Relaxed structures from a DFT study of a single Al adatom at a B step (with a triangular microfacet), with In in every second site of its edge, of Al(111)

They can include metastable forms and reference structures, such as a clean host or a free molecule. Learned potentials proposed many of the starting structures, and made any amorphous part.

A clean slab (Al94In2), relaxed in r2SCAN+rVV10 with the first 48 atoms held:
96
Lattice="11.284 0 0 0 13.2317 0 0 0 25.3" pbc="T T F"
Al 0 4.811 2
Al 2.821 4.811 2
Al 5.642 4.811 2
Al 8.463 4.811 2
Al 1.411 7.217 2.425
Al 4.231 7.217 2.425
Al 7.053 7.217 2.425
Al 9.874 7.217 2.425
Al 0 9.623 2.851
Al 2.821 9.623 2.851
Al 5.642 9.623 2.851
Al 8.463 9.623 2.851
Al 1.411 12.029 3.276
Al 4.231 12.029 3.276
Al 7.053 12.029 3.276
Al 9.874 12.029 3.276
Al 0 1.203 3.701
Al 2.821 1.203 3.701
Al 5.642 1.203 3.701
Al 8.463 1.203 3.701
Al 1.411 3.609 4.126
Al 4.231 3.609 4.126
Al 7.053 3.609 4.126
Al 9.874 3.609 4.126
Al 0 6.014 4.552
Al 2.821 6.014 4.552
Al 5.642 6.014 4.552
Al 8.463 6.014 4.552
Al 1.411 8.42 4.977
Al 4.231 8.42 4.977
Al 7.053 8.42 4.977
Al 9.874 8.42 4.977
Al 0 10.826 5.402
Al 2.821 10.826 5.402
Al 5.642 10.826 5.402
Al 8.463 10.826 5.402
Al 1.411 0 5.828
Al 4.231 0 5.828
Al 7.053 0 5.828
Al 9.874 0 5.828
Al 0 2.406 6.253
Al 2.821 2.406 6.253
Al 5.642 2.406 6.253
Al 8.463 2.406 6.253
Al 1.411 4.811 6.678
Al 4.231 4.811 6.678
Al 7.053 4.811 6.678
Al 9.874 4.811 6.678
Al 2.825 7.21 7.146
Al 5.638 7.21 7.146
Al 8.467 7.21 7.146
Al 11.28 7.21 7.146
Al 1.411 9.615 7.535
Al 4.231 9.618 7.537
Al 7.053 9.615 7.535
Al 9.874 9.618 7.537
Al 0.001 12.034 7.943
Al 2.82 12.034 7.943
Al 5.643 12.034 7.943
Al 8.462 12.034 7.943
Al 1.411 1.227 8.381
Al 4.231 1.223 8.383
Al 7.053 1.227 8.381
Al 9.874 1.223 8.383
Al 2.826 3.627 8.814
Al 5.638 3.627 8.814
Al 8.467 3.627 8.814
Al 11.28 3.627 8.814
Al 1.411 6.021 9.24
Al 7.053 6.021 9.24
Al 4.231 6.046 9.287
Al 9.874 6.046 9.287
Al 0.003 8.467 9.739
Al 2.818 8.467 9.739
Al 5.645 8.467 9.739
Al 8.46 8.467 9.739
Al 1.411 10.833 10.108
Al 4.231 10.832 10.106
Al 7.053 10.833 10.108
Al 9.874 10.832 10.106
Al 0.001 13.217 10.512
Al 2.82 13.217 10.512
Al 5.643 13.217 10.512
Al 8.462 13.217 10.512
Al 1.411 2.348 10.962
Al 4.231 2.343 10.968
Al 7.053 2.348 10.962
Al 9.874 2.343 10.968
Al 0.005 4.701 11.365
Al 2.816 4.701 11.365
Al 5.647 4.701 11.365
Al 8.458 4.701 11.365
Al 1.411 7.075 11.77
Al 7.053 7.075 11.77
In 4.231 7.224 12.153
In 9.874 7.224 12.153

A clean slab (Al94In2), relaxed in PBEsol with the first 48 atoms held:
96
Lattice="11.3542 0 0 0 13.314 0 0 0 25.4574" pbc="T T F"
Al 0 4.841 2.012
Al 2.839 4.841 2.012
Al 5.677 4.841 2.012
Al 8.516 4.841 2.012
Al 1.419 7.262 2.44
Al 4.258 7.262 2.44
Al 7.096 7.262 2.44
Al 9.935 7.262 2.44
Al 0 9.683 2.868
Al 2.839 9.683 2.868
Al 5.677 9.683 2.868
Al 8.516 9.683 2.868
Al 1.419 12.104 3.296
Al 4.258 12.104 3.296
Al 7.096 12.104 3.296
Al 9.935 12.104 3.296
Al 0 1.21 3.724
Al 2.839 1.21 3.724
Al 5.677 1.21 3.724
Al 8.516 1.21 3.724
Al 1.419 3.631 4.152
Al 4.258 3.631 4.152
Al 7.096 3.631 4.152
Al 9.935 3.631 4.152
Al 0 6.052 4.58
Al 2.839 6.052 4.58
Al 5.677 6.052 4.58
Al 8.516 6.052 4.58
Al 1.419 8.473 5.008
Al 4.258 8.473 5.008
Al 7.096 8.473 5.008
Al 9.935 8.473 5.008
Al 0 10.893 5.436
Al 2.839 10.893 5.436
Al 5.677 10.893 5.436
Al 8.516 10.893 5.436
Al 1.419 0 5.864
Al 4.258 0 5.864
Al 7.096 0 5.864
Al 9.935 0 5.864
Al 0 2.421 6.292
Al 2.839 2.421 6.292
Al 5.677 2.421 6.292
Al 8.516 2.421 6.292
Al 1.419 4.841 6.72
Al 4.258 4.841 6.72
Al 7.096 4.841 6.72
Al 9.935 4.841 6.72
Al 2.844 7.26 7.184
Al 5.672 7.26 7.184
Al 8.521 7.26 7.184
Al 11.349 7.26 7.184
Al 1.419 9.678 7.578
Al 4.258 9.684 7.58
Al 7.096 9.678 7.578
Al 9.935 9.684 7.58
Al 0.002 12.114 7.99
Al 2.837 12.114 7.99
Al 5.679 12.114 7.99
Al 8.514 12.114 7.99
Al 1.419 1.244 8.431
Al 4.258 1.24 8.432
Al 7.096 1.244 8.431
Al 9.935 1.24 8.432
Al 2.844 3.66 8.862
Al 5.672 3.66 8.862
Al 8.521 3.66 8.862
Al 11.349 3.66 8.862
Al 1.419 6.071 9.286
Al 4.258 6.1 9.339
Al 7.096 6.071 9.286
Al 9.935 6.1 9.339
Al 0.002 8.534 9.796
Al 2.837 8.534 9.796
Al 5.679 8.534 9.796
Al 8.514 8.534 9.796
Al 1.419 10.912 10.17
Al 4.258 10.912 10.17
Al 7.096 10.912 10.17
Al 9.935 10.912 10.17
Al 0.001 0.002 10.573
Al 2.837 0.002 10.573
Al 5.678 0.002 10.573
Al 8.514 0.002 10.573
Al 1.419 2.382 11.026
Al 4.258 2.374 11.032
Al 7.096 2.382 11.026
Al 9.935 2.374 11.032
Al 0.003 4.75 11.422
Al 2.836 4.75 11.422
Al 5.68 4.75 11.422
Al 8.513 4.75 11.422
Al 1.419 7.138 11.824
Al 7.096 7.138 11.824
In 4.258 7.29 12.211
In 9.935 7.29 12.211

A clean slab (Al94In2), relaxed in RPBE with the first 48 atoms held:
96
Lattice="11.4993 0 0 0 13.4841 0 0 0 25.7827" pbc="T T F"
Al 0 4.903 2.038
Al 2.875 4.903 2.038
Al 5.75 4.903 2.038
Al 8.625 4.903 2.038
Al 1.437 7.355 2.472
Al 4.312 7.355 2.472
Al 7.187 7.355 2.472
Al 10.062 7.355 2.472
Al 0 9.807 2.905
Al 2.875 9.807 2.905
Al 5.75 9.807 2.905
Al 8.625 9.807 2.905
Al 1.437 12.258 3.338
Al 4.312 12.258 3.338
Al 7.187 12.258 3.338
Al 10.062 12.258 3.338
Al 0 1.226 3.772
Al 2.875 1.226 3.772
Al 5.75 1.226 3.772
Al 8.625 1.226 3.772
Al 1.437 3.677 4.205
Al 4.312 3.677 4.205
Al 7.187 3.677 4.205
Al 10.062 3.677 4.205
Al 0 6.129 4.638
Al 2.875 6.129 4.638
Al 5.75 6.129 4.638
Al 8.625 6.129 4.638
Al 1.437 8.581 5.072
Al 4.312 8.581 5.072
Al 7.187 8.581 5.072
Al 10.062 8.581 5.072
Al 0 11.033 5.505
Al 2.875 11.033 5.505
Al 5.75 11.033 5.505
Al 8.625 11.033 5.505
Al 1.437 0 5.939
Al 4.312 0 5.939
Al 7.187 0 5.939
Al 10.062 0 5.939
Al 0 2.452 6.372
Al 2.875 2.452 6.372
Al 5.75 2.452 6.372
Al 8.625 2.452 6.372
Al 1.437 4.903 6.806
Al 4.312 4.903 6.806
Al 7.187 4.903 6.806
Al 10.062 4.903 6.806
Al 2.883 7.354 7.275
Al 5.742 7.354 7.275
Al 8.632 7.354 7.275
Al 11.491 7.354 7.275
Al 1.437 9.797 7.673
Al 4.312 9.806 7.673
Al 7.187 9.797 7.673
Al 10.062 9.806 7.673
Al 0.003 12.274 8.081
Al 2.872 12.274 8.081
Al 5.753 12.274 8.081
Al 8.621 12.274 8.081
Al 1.437 1.269 8.536
Al 4.312 1.261 8.536
Al 7.187 1.269 8.536
Al 10.062 1.261 8.536
Al 2.883 3.713 8.969
Al 5.742 3.713 8.969
Al 8.633 3.713 8.969
Al 11.491 3.713 8.969
Al 1.437 6.15 9.393
Al 7.187 6.15 9.393
Al 4.312 6.197 9.476
Al 10.062 6.197 9.476
Al 2.877 8.648 9.933
Al 5.748 8.648 9.933
Al 8.626 8.648 9.933
Al 11.497 8.648 9.933
Al 1.437 11.061 10.278
Al 4.312 11.065 10.28
Al 7.187 11.061 10.278
Al 10.062 11.065 10.28
Al 0.003 0.008 10.701
Al 2.872 0.008 10.701
Al 5.753 0.008 10.701
Al 8.621 0.008 10.701
Al 1.437 2.42 11.164
Al 4.312 2.401 11.168
Al 7.187 2.42 11.164
Al 10.062 2.401 11.168
Al 2.877 4.81 11.559
Al 5.747 4.81 11.559
Al 8.627 4.81 11.559
Al 11.497 4.81 11.559
Al 1.437 7.209 11.96
Al 7.187 7.209 11.96
In 4.312 7.41 12.519
In 10.062 7.41 12.519
